Relaxed structures from a DFT study of perovskite LaLuO3; (001) film at -2% biaxial strain

They can include metastable forms, forms that only their symmetry keeps from distorting, and reference structures, such as a clean host or a free molecule. Many lattices were held, and may come from another functional. Learned potentials proposed many of the starting structures, and made any amorphous part.

A crystal, started in the perovskite structure (LaLuO3), relaxed in PBEsol while clamped as a (001) film:
{"group": "P2_1/m", "cell": {"a": 5.76, "b": 8.11, "c": 5.932, "beta": 92.17}, "sites": [["La", "2e", 0.0163, 0.25, 0.5496], ["La", "2e", 0.4908, 0.25, 0.0511], ["Lu", "2a", 0, 0, 0], ["Lu", "2d", 0.5, 0, 0.5], ["O", "2e", 0.1219, 0.75, 0.0521], ["O", "2e", 0.3801, 0.75, 0.5479], ["O", "4f", 0.1941, 0.0646, 0.3043], ["O", "4f", 0.3035, 0.0596, 0.8028]]}

A crystal, started in the perovskite structure (LaLuO3), relaxed in r2SCAN+rVV10 while clamped as a (001) film:
{"group": "P2_1/m", "cell": {"a": 5.781, "b": 8.134, "c": 5.947, "beta": 92.18}, "sites": [["La", "2e", 0.0151, 0.25, 0.5483], ["La", "2e", 0.4916, 0.25, 0.0501], ["Lu", "2a", 0, 0, 0], ["Lu", "2d", 0.5, 0, 0.5], ["O", "2e", 0.1189, 0.75, 0.0496], ["O", "2e", 0.383, 0.75, 0.5453], ["O", "4f", 0.194, 0.0627, 0.3044], ["O", "4f", 0.3038, 0.0579, 0.8028]]}

A crystal, started in the perovskite structure (LaLuO3), relaxed in LDA while clamped as a (001) film:
{"group": "P2_1/m", "cell": {"a": 5.717, "b": 8.045, "c": 5.884, "beta": 92.2}, "sites": [["La", "2e", 0.0164, 0.25, 0.5503], ["La", "2e", 0.4904, 0.25, 0.0521], ["Lu", "2a", 0, 0, 0], ["Lu", "2d", 0.5, 0, 0.5], ["O", "2e", 0.1216, 0.75, 0.0517], ["O", "2e", 0.3807, 0.75, 0.5466], ["O", "4f", 0.1946, 0.0649, 0.3037], ["O", "4f", 0.303, 0.0591, 0.8023]]}
